Relaxed structures: Cmcm Zr3AlN(001) on I4/m Ti4O5(101)

4 cells of Zr3AlN(001) on 3 of Ti4O5(101), with [100] along [010]; the film is strained by +1.3% and −2.0% in the plane and +0.3% along its normal. The learned potential PET-MAD placed the film on the substrate, for up to three pairs of terminations. DFT then relaxed up to 6 Å on each side of the interface, with the rest of the substrate held and the rest of the film rigid, and the same atoms of each slab alone.

The interface (12 Al, 12 N, 60 O, 48 Ti and 36 Zr atoms), relaxed in r2SCAN+rVV10:
168
Lattice="-4.2584 5.03 0 -6.7829 -10.06 0 0 0 40.32" pbc="T T F"
O -7.583 -3.805 6.885
O -6.741 1.225 6.885
O -1.641 1.225 6.885
O -9.19 -6.285 7.544
O -8.349 -1.254 7.544
O -3.249 -1.254 7.544
Ti -7.633 -7.518 7.872
Ti -6.792 -2.488 7.872
Ti -1.692 -2.488 7.872
O -5.888 -8.493 8.145
O -5.047 -3.463 8.145
O -4.205 1.567 8.145
Ti -8.552 -4.672 8.154
Ti -3.452 -4.672 8.154
Ti -2.611 0.358 8.154
O -6.825 -5.84 8.673
O -5.984 -0.81 8.673
O -0.884 -0.81 8.673
Ti -5.137 -6.815 9.207
Ti -4.295 -1.785 9.207
Ti -3.454 3.245 9.207
O -7.695 -3.153 9.44
O -2.595 -3.153 9.44
O -1.753 1.877 9.44
Ti -6.794 -9.417 9.763
Ti -5.952 -4.387 9.763
Ti -5.111 0.643 9.763
O -9.202 -5.289 10.105
O -4.102 -5.289 10.105
O -3.26 -0.259 10.105
O -5.952 -7.78 10.833
O -5.111 -2.75 10.833
O -4.269 2.28 10.833
Ti -8.408 -3.796 11.288
Ti -3.308 -3.796 11.288
Ti -2.466 1.234 11.288
O -6.746 -4.938 11.585
O -5.904 0.092 11.585
O -0.804 0.092 11.585
Ti -5.072 -6.133 11.751
Ti -4.231 -1.103 11.751
Ti -3.389 3.927 11.751
O -8.517 -7.21 12.225
O -7.675 -2.18 12.225
O -2.575 -2.18 12.225
Ti -6.846 -8.246 12.606
Ti -6.004 -3.216 12.606
Ti -5.163 1.814 12.606
O -9.448 -4.466 12.892
O -4.348 -4.466 12.892
O -3.507 0.564 12.892
Ti -7.771 -5.641 13.22
Ti -6.929 -0.611 13.22
Ti -1.829 -0.611 13.22
O -5.964 -6.693 13.66
O -5.122 -1.663 13.66
O -4.281 3.367 13.66
O -6.811 -4.122 14.297
O -5.97 0.908 14.297
O -0.87 0.908 14.297
Ti -10.104 -5.175 14.737
Ti -5.004 -5.175 14.737
Ti -4.163 -0.145 14.737
O -7.604 -1.376 14.978
O -2.493 -1.402 15.009
O -8.426 -6.361 15.083
Ti -6.745 -7.611 15.292
Ti -5.956 -2.587 15.337
Ti -5.062 2.408 15.319
O -4.291 -3.56 15.722
O -9.353 -3.547 15.71
O -3.401 1.441 15.718
Ti -7.726 -4.618 16.031
Ti -6.964 0.34 16.048
Ti -1.835 0.282 16.064
O -6.067 -5.881 16.409
O -5.2 -0.86 16.361
O -4.343 4.107 16.356
Ti -3.475 -1.993 16.741
Ti -8.564 -1.877 16.701
Ti -2.633 2.983 16.844
O -7.65 -8.199 17.053
O -6.905 -3.057 17.131
O -6.043 1.874 17.081
O -8.502 -5.425 17.719
O -2.508 -0.642 17.85
O -7.618 -0.415 17.866
Ti -6.877 -6.665 18.21
Ti -5.856 -1.541 18.186
Ti -4.967 3.25 18.172
O -4.189 -2.756 18.506
O -9.344 -2.594 18.461
O -3.43 2.007 18.502
Ti -1.734 0.936 18.782
Ti -7.792 -3.955 18.976
O -4.24 4.76 19.153
Ti -6.949 0.962 19.317
Ti -9.219 -6.476 19.445
O -5.17 -0.185 19.428
O -6.238 -5.258 19.54
O -6.982 -2.188 19.701
Ti -5.45 -3.496 19.833
O -5.893 2.577 19.804
Ti -5.99 -8.731 19.879
O -7.599 -7.546 19.882
Ti -3.408 -1.382 19.931
Ti -4.45 -6.205 19.968
Ti -4.147 1.303 20.386
Zr -6.346 -1.194 21.601
Zr -1.397 1.392 21.782
N -4.426 -5.984 22.042
Zr -6.699 -5.603 22.027
Zr -4.25 -3.753 22.031
Zr -3.465 3.982 21.98
N -6.521 -3.432 22.051
N -3.533 1.675 22.315
Zr -8.812 -3.152 22.351
N -1.31 -0.744 22.395
Zr -5.662 2.083 22.7
Zr -3.455 -0.526 22.793
Al -6.844 -7.655 24.262
Al -8.814 -5.298 24.339
Zr -4.29 -5.704 24.365
Zr -6.369 -3.12 24.374
Zr -0.744 -0.411 24.544
Al -5.744 -0.274 24.464
Zr -3.003 2.04 24.486
Al -3.524 -2.847 24.585
Zr -8.952 -3.106 26.277
Zr -3.435 -0.557 26.315
Zr -5.556 1.965 26.33
Zr -6.81 -5.601 26.357
N -4.626 -5.897 26.701
N -6.755 -3.382 26.701
N -1.234 -0.867 26.701
N -3.364 1.648 26.701
Zr -4.561 -3.679 27.077
Zr -6.691 -1.164 27.077
Zr -1.17 1.351 27.077
Zr -3.299 3.866 27.077
Al -7.887 -6.497 28.934
Al -10.016 -3.982 28.934
Al -4.495 -1.467 28.934
Al -6.624 1.048 28.934
Zr -5.027 -6.232 28.951
Zr -7.156 -3.717 28.951
Zr -1.635 -1.202 28.951
Zr -3.764 1.313 28.951
Zr -4.556 -3.675 30.819
Zr -6.686 -1.16 30.819
Zr -1.165 1.355 30.819
Zr -3.294 3.87 30.819
N -4.62 -5.888 31.168
N -6.749 -3.373 31.168
N -1.228 -0.858 31.168
N -3.358 1.657 31.168
Zr -6.838 -5.607 31.562
Zr -8.967 -3.092 31.562
Zr -3.446 -0.577 31.562
Zr -5.575 1.938 31.562
Zr -4.257 -5.579 33.319
Zr -6.386 -3.064 33.319
Zr -0.866 -0.549 33.319
Zr -2.995 1.966 33.319
Al -6.851 -7.779 33.518
Al -8.98 -5.264 33.518
Al -3.46 -2.749 33.518
Al -5.589 -0.234 33.518

The strained slab of Cmcm Zr3AlN(001) alone (12 Al, 12 N and 36 Zr atoms), relaxed in r2SCAN+rVV10:
60
Lattice="-4.2584 5.03 0 -6.7829 -10.06 0 0 0 25.6" pbc="T T F"
Zr -7.991 -8.562 6.996
Zr -10.12 -6.047 6.996
Zr -4.599 -3.532 6.996
Zr -6.729 -1.017 6.996
N -4.64 -5.725 7.222
N -6.769 -3.21 7.222
N -1.248 -0.695 7.222
N -3.377 1.82 7.222
Zr -6.83 -5.421 7.679
Zr -8.959 -2.906 7.679
Zr -3.439 -0.391 7.679
Zr -5.568 2.124 7.679
Al -6.931 -7.665 9.518
Zr -4.282 -5.422 9.546
Al -9.06 -5.15 9.518
Zr -6.411 -2.907 9.546
Al -3.539 -2.635 9.518
Zr -0.89 -0.392 9.546
Al -5.668 -0.12 9.518
Zr -3.019 2.123 9.546
Zr -6.885 -5.469 11.412
Zr -9.014 -2.954 11.412
Zr -3.493 -0.439 11.412
Zr -5.622 2.076 11.412
N -4.691 -5.77 11.784
N -6.82 -3.255 11.784
N -1.3 -0.74 11.784
N -3.429 1.775 11.784
Zr -8.018 -8.582 12.16
Zr -10.147 -6.067 12.16
Zr -4.627 -3.552 12.16
Zr -6.756 -1.037 12.16
Al -7.952 -6.37 14.017
Zr -5.092 -6.105 14.034
Al -10.081 -3.854 14.017
Zr -7.221 -3.59 14.034
Al -4.561 -1.339 14.017
Zr -1.7 -1.075 14.034
Al -6.69 1.176 14.017
Zr -3.83 1.44 14.034
Zr -8.013 -8.578 15.902
Zr -10.142 -6.063 15.902
Zr -4.622 -3.548 15.902
Zr -6.751 -1.033 15.902
N -4.685 -5.76 16.251
N -6.814 -3.245 16.251
N -1.294 -0.73 16.251
N -3.423 1.785 16.251
Zr -6.903 -5.48 16.645
Zr -9.032 -2.965 16.645
Zr -3.511 -0.45 16.645
Zr -5.641 2.065 16.645
Zr -4.322 -5.452 18.402
Zr -6.451 -2.937 18.402
Zr -0.931 -0.422 18.402
Zr -3.06 2.093 18.402
Al -6.916 -7.652 18.601
Al -9.046 -5.137 18.601
Al -3.525 -2.622 18.601
Al -5.654 -0.107 18.601

The interface (12 Al, 12 N, 60 O, 48 Ti and 36 Zr atoms), relaxed in r2SCAN+rVV10:
168
Lattice="-4.2584 5.03 0 -6.7829 -10.06 0 0 0 40.32" pbc="T T F"
O -7.583 -3.805 6.937
O -6.741 1.225 6.937
O -1.641 1.225 6.937
O -9.19 -6.285 7.596
O -8.349 -1.254 7.596
O -3.249 -1.254 7.596
Ti -7.633 -7.518 7.925
Ti -6.792 -2.488 7.925
Ti -1.692 -2.488 7.925
O -5.888 -8.493 8.197
Ti -8.552 -4.672 8.207
Ti -3.452 -4.672 8.207
O -5.047 -3.463 8.197
Ti -2.611 0.358 8.207
O -4.205 1.567 8.197
O -6.825 -5.84 8.725
O -5.984 -0.81 8.725
O -0.884 -0.81 8.725
Ti -5.137 -6.815 9.259
Ti -4.295 -1.785 9.259
Ti -3.454 3.245 9.259
O -7.695 -3.153 9.492
O -2.595 -3.153 9.492
O -1.753 1.877 9.492
Ti -6.794 -9.417 9.815
Ti -5.952 -4.387 9.815
Ti -5.111 0.643 9.815
O -9.202 -5.289 10.158
O -4.102 -5.289 10.158
O -3.26 -0.259 10.158
O -5.952 -7.78 10.886
O -5.111 -2.75 10.886
O -4.269 2.28 10.886
Ti -8.408 -3.796 11.341
Ti -3.308 -3.796 11.341
Ti -2.466 1.234 11.341
O -6.746 -4.938 11.638
O -5.904 0.092 11.638
O -0.804 0.092 11.638
Ti -5.072 -6.133 11.803
Ti -4.231 -1.103 11.803
Ti -3.389 3.927 11.803
O -8.517 -7.21 12.277
O -7.675 -2.18 12.277
O -2.575 -2.18 12.277
Ti -6.846 -8.246 12.658
Ti -6.004 -3.216 12.658
Ti -5.163 1.814 12.658
O -9.448 -4.466 12.945
O -4.348 -4.466 12.945
O -3.507 0.564 12.945
Ti -7.771 -5.641 13.272
Ti -6.929 -0.611 13.272
Ti -1.829 -0.611 13.272
O -5.964 -6.693 13.712
O -5.122 -1.663 13.712
O -4.281 3.367 13.712
O -6.811 -4.122 14.35
O -5.97 0.908 14.35
O -0.87 0.908 14.35
Ti -10.104 -5.175 14.789
Ti -5.004 -5.175 14.789
Ti -4.163 -0.145 14.789
O -2.489 -1.366 15.118
O -7.573 -1.349 15.095
O -8.416 -6.341 15.15
Ti -6.758 -7.627 15.385
Ti -5.934 -2.602 15.432
Ti -5.085 2.402 15.392
O -9.347 -3.594 15.788
O -4.259 -3.596 15.781
O -3.406 1.439 15.782
Ti -7.681 -4.62 16.141
Ti -1.778 0.348 16.096
Ti -6.88 0.372 16.108
O -6.008 -5.902 16.409
O -5.185 -0.849 16.42
O -4.351 4.091 16.391
Ti -8.549 -2.01 16.785
Ti -3.533 -2.041 16.844
Ti -2.65 3 16.884
O -7.693 -8.12 17.163
O -6.035 1.878 17.208
O -6.833 -3.098 17.263
O -2.499 -0.565 17.82
O -8.353 -5.479 17.866
O -7.584 -0.496 17.875
Ti -4.979 3.318 18.238
Ti -6.618 -6.584 18.256
Ti -5.783 -1.561 18.257
O -9.17 -2.691 18.527
O -4.237 -2.848 18.585
O -3.449 2.031 18.573
O -10.997 -5.061 18.84
Ti -1.771 1.009 18.959
Ti -6.886 1.066 19.117
O -5.902 -5.106 19.262
Ti -7.619 -3.955 19.301
Ti -9.388 -6.296 19.494
O -5.196 0.007 19.454
Ti -3.523 -1.105 19.599
O -7.619 -7.436 19.736
Ti -4.239 -6.124 19.79
Ti -5.984 -8.675 19.898
O -1.801 -2.32 20.027
O -6.738 -2.185 19.951
Ti -5.225 -3.492 20.332
Ti -4.308 1.701 20.44
Al -0.869 -0.783 21.075
Zr -5.953 -0.774 21.646
Zr -7.759 -8.074 21.92
Al -6.559 -5.381 21.949
Zr -3.155 -2.821 22.048
Al -8.926 -2.631 22.003
Zr -9.371 -5.343 22.126
Al -3.179 -0.031 22.099
Zr -4.228 -5.49 23.688
Zr -6.372 -3.08 23.704
Zr -1.018 -0.479 23.92
Zr -3.186 2.081 23.873
N -6.315 -0.871 24.073
N -4.181 -3.323 24.152
N -7.743 -8.334 24.252
N -9.849 -5.805 24.28
Zr -7.613 -6.145 24.572
Zr -9.791 -3.601 24.61
Zr -4.192 -1.167 24.582
Zr -6.262 1.325 24.578
Al -5.359 -6.405 26.41
Al -7.492 -3.901 26.409
Zr -4.62 -3.663 26.419
Zr -6.762 -1.15 26.413
Al -4.11 1.077 26.449
Al -2.009 -1.413 26.469
Zr -1.289 1.381 26.475
Zr -3.425 3.886 26.472
Zr -7.577 -6.134 28.305
Zr -9.706 -3.619 28.305
Zr -4.185 -1.104 28.305
Zr -6.315 1.411 28.305
N -7.64 -8.349 28.682
N -9.77 -5.834 28.682
N -4.249 -3.319 28.682
N -6.378 -0.804 28.682
Zr -4.317 -5.535 29.065
Zr -6.446 -3.02 29.065
Zr -0.926 -0.505 29.065
Zr -3.055 2.01 29.065
Zr -7.229 -8.002 30.908
Zr -9.359 -5.487 30.908
Zr -3.838 -2.972 30.908
Zr -5.967 -0.457 30.908
Al -6.486 -5.216 30.96
Al -8.616 -2.701 30.96
Al -3.095 -0.186 30.96
Al -5.224 2.329 30.96
Zr -4.261 -5.487 32.796
Zr -6.39 -2.972 32.796
Zr -0.87 -0.457 32.796
Zr -2.999 2.058 32.796
N -7.57 -8.29 33.244
N -9.7 -5.775 33.244
N -4.179 -3.26 33.244
N -6.308 -0.745 33.244
Zr -7.561 -6.123 33.462
Zr -9.69 -3.608 33.462
Zr -4.17 -1.093 33.462
Zr -6.299 1.422 33.462

The strained slab of Cmcm Zr3AlN(001) alone (12 Al, 12 N and 36 Zr atoms), relaxed in r2SCAN+rVV10:
60
Lattice="-4.2584 5.03 0 -6.7829 -10.06 0 0 0 25.6" pbc="T T F"
Al -6.462 -5.277 6.995
Al -8.597 -2.755 6.995
Al -3.074 -0.244 6.995
Al -5.203 2.271 6.995
Zr -7.247 -8.091 7.179
Zr -9.374 -5.573 7.18
Zr -3.855 -3.059 7.18
Zr -5.983 -0.545 7.18
Zr -4.297 -5.593 8.95
Zr -6.428 -3.079 8.948
Zr -0.906 -0.564 8.949
Zr -3.036 1.952 8.949
N -7.598 -8.387 9.342
N -9.726 -5.872 9.342
N -4.206 -3.357 9.342
N -6.335 -0.842 9.342
Zr -7.539 -6.18 9.708
Zr -9.668 -3.665 9.708
Zr -4.148 -1.15 9.708
Zr -6.276 1.365 9.708
Al -5.327 -6.466 11.571
Al -7.456 -3.951 11.571
Zr -4.596 -3.687 11.572
Al -1.936 -1.436 11.571
Zr -6.725 -1.172 11.572
Al -4.065 1.079 11.571
Zr -1.204 1.343 11.572
Zr -3.334 3.858 11.572
Zr -7.533 -6.173 13.438
Zr -9.662 -3.658 13.438
Zr -4.141 -1.143 13.438
Zr -6.271 1.372 13.438
N -7.596 -8.388 13.816
N -9.726 -5.873 13.816
N -4.205 -3.358 13.816
N -6.334 -0.843 13.816
Zr -4.273 -5.574 14.198
Zr -6.402 -3.059 14.198
Zr -0.882 -0.544 14.198
Zr -3.011 1.971 14.198
Zr -7.185 -8.041 16.042
Zr -9.315 -5.526 16.042
Zr -3.794 -3.011 16.042
Zr -5.923 -0.496 16.042
Al -6.442 -5.255 16.094
Al -8.572 -2.74 16.094
Al -3.051 -0.225 16.094
Al -5.18 2.29 16.094
Zr -4.217 -5.526 17.93
Zr -6.346 -3.011 17.93
Zr -0.826 -0.496 17.93
Zr -2.955 2.019 17.93
N -7.526 -8.329 18.378
N -9.655 -5.814 18.378
N -4.135 -3.299 18.378
N -6.264 -0.784 18.378
Zr -7.517 -6.162 18.596
Zr -9.646 -3.647 18.596
Zr -4.126 -1.132 18.596
Zr -6.255 1.383 18.596

The interface (12 Al, 12 N, 60 O, 48 Ti and 36 Zr atoms), relaxed in r2SCAN+rVV10:
168
Lattice="-4.2584 5.03 0 -6.7829 -10.06 0 0 0 40.32" pbc="T T F"
O -9.161 -6.321 7.061
O -8.32 -1.291 7.061
O -3.22 -1.291 7.061
O -5.853 -8.587 7.541
Ti -7.553 -7.495 7.539
O -5.011 -3.557 7.541
Ti -6.712 -2.466 7.539
O -4.17 1.473 7.541
Ti -5.87 2.564 7.539
Ti -8.567 -4.752 7.944
Ti -3.467 -4.752 7.944
Ti -2.625 0.278 7.944
O -6.823 -5.807 8.277
O -5.982 -0.777 8.277
O -0.882 -0.777 8.277
Ti -5.184 -6.936 8.596
Ti -4.343 -1.907 8.596
Ti -3.501 3.124 8.596
O -7.767 -3.063 9.091
O -2.667 -3.063 9.091
O -1.825 1.967 9.091
Ti -6.881 -9.228 9.241
Ti -6.04 -4.198 9.241
Ti -5.198 0.832 9.241
O -9.39 -5.321 9.706
O -4.29 -5.321 9.706
O -3.448 -0.291 9.706
O -5.925 -7.738 10.395
O -5.083 -2.708 10.395
O -4.242 2.322 10.395
Ti -8.414 -3.804 10.854
Ti -3.314 -3.804 10.854
Ti -2.472 1.226 10.854
O -6.723 -4.936 11.129
O -5.882 0.094 11.129
O -0.782 0.094 11.129
Ti -5.057 -6.18 11.458
Ti -4.216 -1.15 11.458
Ti -3.374 3.88 11.458
O -8.516 -7.234 11.825
O -7.675 -2.204 11.825
O -2.575 -2.204 11.825
Ti -6.846 -8.246 12.178
Ti -6.004 -3.216 12.178
Ti -5.163 1.814 12.178
O -9.448 -4.466 12.464
O -4.348 -4.466 12.464
O -3.507 0.564 12.464
Ti -7.771 -5.641 12.792
Ti -6.929 -0.611 12.792
Ti -1.829 -0.611 12.792
O -5.964 -6.693 13.232
O -5.122 -1.663 13.232
O -4.281 3.367 13.232
O -6.811 -4.122 13.869
O -5.97 0.908 13.869
O -0.87 0.908 13.869
Ti -10.104 -5.175 14.309
Ti -5.004 -5.175 14.309
Ti -4.163 -0.145 14.309
O -8.427 -6.349 14.636
O -7.585 -1.319 14.636
O -2.486 -1.319 14.636
Ti -6.772 -7.619 14.921
Ti -5.905 -2.585 14.903
Ti -5.058 2.43 14.92
O -9.353 -3.608 15.304
O -4.242 -3.599 15.309
O -3.389 1.446 15.335
Ti -6.845 0.387 15.645
Ti -7.731 -4.693 15.688
Ti -1.754 0.381 15.722
O -5.187 -0.872 15.938
O -4.323 4.174 15.949
O -6.041 -5.933 15.962
Ti -8.623 -2.057 16.342
Ti -3.489 -2.006 16.318
Ti -2.619 3.054 16.365
O -7.612 -8.11 16.72
O -6.834 -3.135 16.684
O -5.945 1.971 16.694
O -7.609 -0.557 17.314
O -2.607 -0.497 17.384
O -8.49 -5.568 17.456
Ti -5.855 -1.654 17.749
Ti -5.018 3.63 17.803
Ti -6.67 -6.605 17.892
O -9.262 -2.868 18.11
O -4.177 -2.758 18.104
O -3.308 2.43 18.184
Ti -6.782 1.032 18.332
Ti -7.551 -4.07 18.425
Ti -1.634 1.057 18.384
O -5.841 -4.939 18.644
O -5.127 -0.122 18.676
Ti -4.313 -6.183 19.044
O -0.041 0.006 19.143
O -6.796 -2.434 19.367
O -1.8 -2.234 19.374
Ti -3.552 -1.187 19.359
Ti -4.507 1.519 19.488
O -7.731 -7.25 19.556
Ti -9.529 -6.213 19.665
Ti -6.012 -8.228 19.892
Ti -4.942 -3.453 19.92
O -3.326 -4.675 20.048
O -2.646 0.453 19.996
O -8.421 -4.563 20.294
Zr -1.105 -0.818 21.262
Zr -7.085 -3.255 21.468
Zr -4.654 -5.826 21.776
Zr -3.245 1.591 21.751
N -9.982 -6.202 21.858
N -7.728 -8.761 21.979
Zr -7.748 -6.586 22.017
N -4.747 -3.631 21.975
Zr -6.637 1.047 22.026
N -6.743 -1.167 22.135
Zr -4.611 -1.478 22.278
Zr -9.887 -4.033 22.48
Al -2.23 -1.786 24.032
Zr -3.581 3.547 24.145
Al -5.776 -6.757 24.234
Al -7.692 -4.416 24.182
Zr -4.899 -3.971 24.18
Al -4.455 0.771 24.193
Zr -1.511 1.011 24.21
Zr -7.138 -1.529 24.261
Zr -9.966 -3.986 26.031
Zr -4.459 -1.455 26.037
Zr -7.866 -6.514 26.124
Zr -6.596 1.048 26.06
N -7.917 -8.715 26.444
N -10.046 -6.2 26.444
N -4.526 -3.685 26.444
N -6.655 -1.17 26.444
Zr -4.595 -5.898 26.82
Zr -6.724 -3.383 26.82
Zr -1.203 -0.868 26.82
Zr -3.332 1.647 26.82
Zr -7.52 -8.375 28.693
Zr -9.649 -5.86 28.693
Al -6.788 -5.598 28.677
Zr -4.129 -3.345 28.693
Al -8.917 -3.083 28.677
Zr -6.258 -0.83 28.693
Al -3.396 -0.568 28.677
Al -5.525 1.947 28.677
Zr -4.6 -5.902 30.561
Zr -6.729 -3.387 30.561
Zr -1.208 -0.872 30.561
Zr -3.337 1.643 30.561
N -4.536 -3.69 30.911
N -6.665 -1.175 30.911
N -1.145 1.34 30.911
N -3.274 3.855 30.911
Zr -7.839 -6.486 31.305
Zr -9.968 -3.971 31.305
Zr -4.447 -1.456 31.305
Zr -6.576 1.059 31.305
Zr -4.9 -3.997 33.062
Zr -7.029 -1.482 33.062
Zr -1.508 1.033 33.062
Zr -3.637 3.548 33.062
Al -5.694 -6.831 33.261
Al -7.823 -4.316 33.261
Al -2.302 -1.801 33.261
Al -4.431 0.714 33.261
